Relaxed surfaces of KY2CuS4 (Cmcm)

Miller indices refer to the conventional cell with roughly a = 3.9 Å, b = 13.3 Å, c = 13.7 Å. A slab's termination, or an adsorbate's site, needn't be the most stable one. Unless it was free, the lattice is the bulk crystal's, which may come from another functional.

A (130) slab (8 Cu, 8 K, 32 S and 16 Y atoms), relaxed in r2SCAN:
64
Lattice="8.9675 0 0 0 13.6894 0 0 0 27.4876" pbc="T T F"
Cu 1.64 10.267 8.334
K 5.203 10.267 8.317
S 2.616 8.254 8.477
S 8.35 10.267 8.459
S 2.616 12.28 8.477
Y 0.065 7.744 9.192
Y 0.065 12.79 9.192
S 6.357 6.882 9.405
S 6.357 13.652 9.405
Y 3.739 0.751 9.678
Y 3.739 6.094 9.678
S 4.246 3.422 9.795
S 1.098 1.502 9.895
S 1.098 5.342 9.895
K 7.424 3.422 10.013
Cu 2.106 3.422 10.734
Cu 8.007 10.267 10.792
K 2.693 10.267 11.341
S 5.758 10.267 11.426
S 0.084 8.413 11.727
S 0.084 12.121 11.727
Y 6.419 7.709 11.993
Y 6.419 12.825 11.993
S 3.742 0.008 12.267
S 3.742 6.837 12.267
Y 1.07 0.894 12.521
Y 1.07 5.951 12.521
S 7.451 1.541 12.849
S 7.451 5.303 12.849
K 4.85 3.422 13.031
S 1.759 3.422 13.081
Cu 8.47 3.422 13.743
Cu 5.375 10.267 13.745
S 3.118 10.267 14.406
K 0.027 10.267 14.456
S 6.394 8.386 14.638
S 6.394 12.148 14.638
Y 3.807 7.738 14.967
Y 3.807 12.796 14.967
S 1.135 6.852 15.221
S 1.135 13.682 15.221
Y 7.426 0.864 15.495
Y 7.426 5.981 15.495
S 4.793 1.568 15.76
S 4.793 5.276 15.76
K 2.184 3.422 16.147
S 8.086 3.422 16.061
Cu 5.838 3.422 16.696
Cu 2.771 10.267 16.754
K 6.421 10.267 17.475
S 3.779 8.347 17.593
S 3.779 12.187 17.593
S 0.631 10.267 17.693
Y 1.138 7.596 17.81
Y 1.138 12.938 17.81
S 7.487 0.037 18.083
S 7.487 6.808 18.083
Y 4.812 0.899 18.296
Y 4.812 5.945 18.296
S 2.261 1.409 19.01
S 5.494 3.422 19.029
S 2.261 5.436 19.01
Cu 3.237 3.422 19.154
K 8.641 3.422 19.17

A (130) slab (8 Cu, 8 K, 32 S and 16 Y atoms), relaxed in r2SCAN with the first 26 atoms held:
64
Lattice="8.9675 0 0 0 13.6894 0 0 0 26.938" pbc="T T F"
Y 1.186 7.703 11.426
Y 1.186 12.831 11.426
S 7.489 0 11.712
S 7.489 6.845 11.712
Y 4.824 0.859 11.997
Y 4.824 5.986 11.997
S 2.219 1.529 12.336
S 2.219 5.316 12.336
S 5.478 3.422 12.574
K 8.586 3.422 12.678
Cu 3.231 3.422 13.228
Cu 0.167 10.267 13.161
K 3.78 10.267 13.71
S 6.887 10.267 13.815
S 1.179 8.373 14.053
S 1.179 12.161 14.053
Y 7.542 7.703 14.391
Y 7.542 12.831 14.391
S 4.877 0 14.677
S 4.877 6.845 14.677
Y 2.212 0.859 14.962
Y 2.212 5.986 14.962
S 8.575 1.529 15.301
S 8.575 5.316 15.301
S 2.867 3.422 15.539
K 5.974 3.422 15.643
K 8.838 10.267 7.649
S 6.374 8.127 7.922
S 6.374 12.407 7.922
S 3.048 10.267 7.973
Y 3.856 7.8 8.613
Y 3.856 12.734 8.613
S 1.16 0.015 8.901
S 1.16 6.83 8.901
Y 7.478 0.762 9.095
Y 7.478 6.083 9.095
S 7.972 3.422 9.282
S 4.817 1.504 9.432
K 2.18 3.422 9.434
S 4.817 5.341 9.432
Cu 5.848 3.422 10.219
Cu 2.742 10.267 10.241
K 6.386 10.267 10.444
S 0.497 10.267 10.885
S 3.823 8.418 11.201
S 3.823 12.116 11.201
Cu 6.616 10.267 16.108
Cu 0.636 3.422 16.208
K 1.135 10.267 16.727
S 4.399 10.267 16.971
S 7.504 8.346 17.077
S 7.504 12.188 17.077
Y 4.927 7.463 17.252
Y 4.927 13.071 17.252
S 2.299 -0.001 17.606
S 2.299 6.846 17.606
Y 8.608 0.876 17.81
Y 8.608 5.968 17.81
S 6.042 1.431 18.52
S 0.314 3.422 18.544
S 6.042 5.413 18.52
K 3.441 3.422 18.632
Cu 7.04 3.422 18.651
Cu 3.945 10.267 19.011

A (130) slab (8 Cu, 8 K, 32 S and 16 Y atoms), relaxed in r2SCAN with the first 26 atoms held:
64
Lattice="8.9675 0 0 0 13.6894 0 0 0 26.938" pbc="T T F"
Y 1.186 7.703 11.426
Y 1.186 12.831 11.426
S 7.489 0 11.712
S 7.489 6.845 11.712
Y 4.824 0.859 11.997
Y 4.824 5.986 11.997
S 2.219 1.529 12.336
S 2.219 5.316 12.336
S 5.478 3.422 12.574
K 8.586 3.422 12.678
Cu 3.231 3.422 13.228
Cu 0.167 10.267 13.161
K 3.78 10.267 13.71
S 6.887 10.267 13.815
S 1.179 8.373 14.053
S 1.179 12.161 14.053
Y 7.542 7.703 14.391
Y 7.542 12.831 14.391
S 4.877 0 14.677
S 4.877 6.845 14.677
Y 2.212 0.859 14.962
Y 2.212 5.986 14.962
S 8.575 1.529 15.301
S 8.575 5.316 15.301
S 2.867 3.422 15.539
K 5.974 3.422 15.643
K 8.841 10.267 7.653
S 6.376 8.131 7.925
S 6.376 12.403 7.925
S 3.054 10.267 7.965
Y 3.858 7.8 8.609
Y 3.858 12.735 8.609
S 1.163 0.016 8.897
S 1.163 6.829 8.897
Y 7.483 0.757 9.096
Y 7.483 6.088 9.096
S 7.97 3.422 9.282
S 4.822 1.505 9.428
K 2.179 3.422 9.441
S 4.822 5.339 9.428
Cu 5.85 3.422 10.22
Cu 2.747 10.267 10.232
K 6.391 10.267 10.458
S 0.503 10.267 10.882
S 3.824 8.417 11.196
S 3.824 12.117 11.196
Cu 6.606 10.267 16.109
Cu 0.635 3.422 16.207
K 1.143 10.267 16.755
S 4.391 10.267 16.982
S 7.504 8.346 17.074
S 7.504 12.188 17.074
Y 4.925 7.468 17.257
Y 4.925 13.066 17.257
S 2.298 0.008 17.6
S 2.298 6.836 17.6
Y 8.607 0.876 17.811
Y 8.607 5.969 17.811
S 6.04 1.431 18.519
S 0.312 3.422 18.543
S 6.04 5.413 18.519
K 3.438 3.422 18.634
Cu 7.038 3.422 18.657
Cu 4.144 10.267 19.063

A (001) slab (2 Cu, 2 K, 8 S and 4 Y atoms), relaxed in r2SCAN with the first 6 atoms held:
16
Lattice="3.9513 0 0 1.9757 6.7295 0 0 0 27.3557" pbc="T T F"
S 0 0 11.202
Y 3.951 4.918 12.061
S 1.976 3.188 12.731
K 3.951 1.462 14.625
Cu 1.976 4.537 14.625
S 3.951 5.791 14.625
S 1.976 0.993 7.711
Cu 3.951 1.927 8.047
K 1.976 5.343 7.97
S 3.951 3.574 9.652
Y 1.976 1.806 10.323
S 1.976 3.187 16.463
Y 3.951 4.919 17.262
S 1.976 6.709 18.059
Y 1.976 1.892 18.705
S 3.951 3.397 19.547

A (131) slab (8 Cu, 8 K, 32 S and 16 Y atoms), relaxed in r2SCAN with the first 24 atoms held:
64
Lattice="8.9675 0 0 2.6116 14.0068 0 0 0 27.3939" pbc="T T F"
Y 1.079 4.534 11.532
S 1.734 1.907 11.553
K 4.842 1.885 11.655
S 7.442 3.808 11.722
S 9.014 10.762 11.95
Cu 8.455 1.768 12.192
Y 6.409 11.345 12.423
S 3.744 12.124 12.884
Y 10.047 12.902 13.345
Cu 5.39 8.472 13.576
S 7.442 13.486 13.818
S 6.402 6.433 14.047
K 9.003 8.356 14.113
Y 3.798 5.706 14.236
S 3.143 8.334 14.215
S 1.133 4.806 14.333
Y 7.435 3.907 14.43
S 8.09 1.279 14.451
K 2.23 1.257 14.553
S 4.831 3.18 14.62
S 6.402 10.134 14.848
Cu 5.843 1.141 15.09
Y 3.798 10.717 15.321
S 10.1 11.496 15.782
S 2.6 7.688 7.989
K 5.196 9.641 8.264
Cu 10.588 9.673 8.284
S 4.277 2.795 8.443
S 8.335 9.638 8.407
K 7.298 2.969 8.642
S 6.382 6.157 8.634
Y 9.049 7.006 8.603
Y 3.761 5.319 8.743
S 1.087 4.497 8.84
S 2.609 11.597 8.861
Cu 2.408 2.673 9.564
Y 9.007 11.954 9.633
S 6.343 12.697 10.081
Y 3.769 13.38 10.511
Cu 7.991 9.119 10.67
S 7.499 0.125 10.871
S 9.05 7.112 11.222
K 2.694 8.99 11.215
Y 6.422 6.352 11.343
S 5.755 8.972 11.316
S 3.727 5.504 11.461
Y 7.439 12.289 16.282
Cu 2.724 7.789 16.445
S 4.795 12.907 16.795
S 3.788 5.789 16.94
Y 1.154 5.021 17.029
S 7.506 4.196 17.147
Y 4.852 3.331 17.218
K 6.472 7.626 17.154
S 5.504 0.696 17.37
S 9.606 7.635 17.435
Cu 3.278 0.734 17.509
S 3.811 9.407 17.67
K 8.592 0.7 17.808
S 2.284 2.69 17.841
Y 10.135 10.215 18.193
S 7.485 10.854 18.582
Y 4.803 11.376 18.925
S 2.448 11.885 19.791

A (011) slab (6 Cu, 6 K, 24 S and 12 Y atoms), relaxed in r2SCAN with the first 23 atoms held:
48
Lattice="3.9513 0 0 0 19.1975 0 0 0 30.5741" pbc="T T F"
Y 0 16.036 12.432
Cu 1.976 10.176 12.579
S 1.976 7.88 12.944
K 0 1.09 13.1
S 1.976 17.727 13.197
S 0 11.055 13.473
Y 1.976 5.212 13.636
Y 0 8.616 14.648
S 1.976 2.773 14.812
S 0 15.299 15.088
K 1.976 12.739 15.185
S 0 5.948 15.34
Cu 0 3.652 15.706
Y 1.976 16.99 15.852
S 1.976 9.273 16.542
S 0 18.872 16.542
Y 1.976 1.556 17.231
Cu 0 14.894 17.377
S 0 12.598 17.743
K 1.976 5.808 17.898
S 0 3.247 17.995
S 1.976 15.773 18.271
Y 0 9.93 18.435
Cu 0 5.352 8.028
S 0 3.026 8.129
S 1.976 6.286 8.486
Y 0 0.662 9.263
Y 1.976 4.007 9.786
S 0 17.325 9.926
K 0 8.124 10.197
S 1.976 10.753 10.275
S 1.976 1.312 10.769
Cu 1.976 18.121 10.885
Y 0 12.239 11.183
S 1.976 14.195 11.741
S 0 4.53 11.757
S 0 7.43 19.605
Y 1.976 13.361 19.604
S 1.976 0.851 20.046
S 1.976 10.563 20.156
K 0 17.16 20.168
Y 0 2.593 20.505
Cu 1.976 8.309 20.611
S 0 13.879 21.286
S 1.976 4.292 21.509
Y 0 6.362 21.948
K 0 10.861 22.505
S 1.976 7.839 22.883
